Relaxed structures: bilayer RhNiTe4

The layers stand free in vacuum.

One layer alone (1 Ni, 1 Rh and 4 Te atoms), relaxed in r2SCAN+rVV10:
6
Lattice="3.8449 0 0 0 6.6806 0 0 0 22.68" pbc="T T F"
Te 0 2.321 12.732
Te 1.922 5.556 12.656
Rh 0 0.04 14.059
Ni 1.922 3.381 14.062
Te 0 4.442 15.391
Te 1.922 1.203 15.463
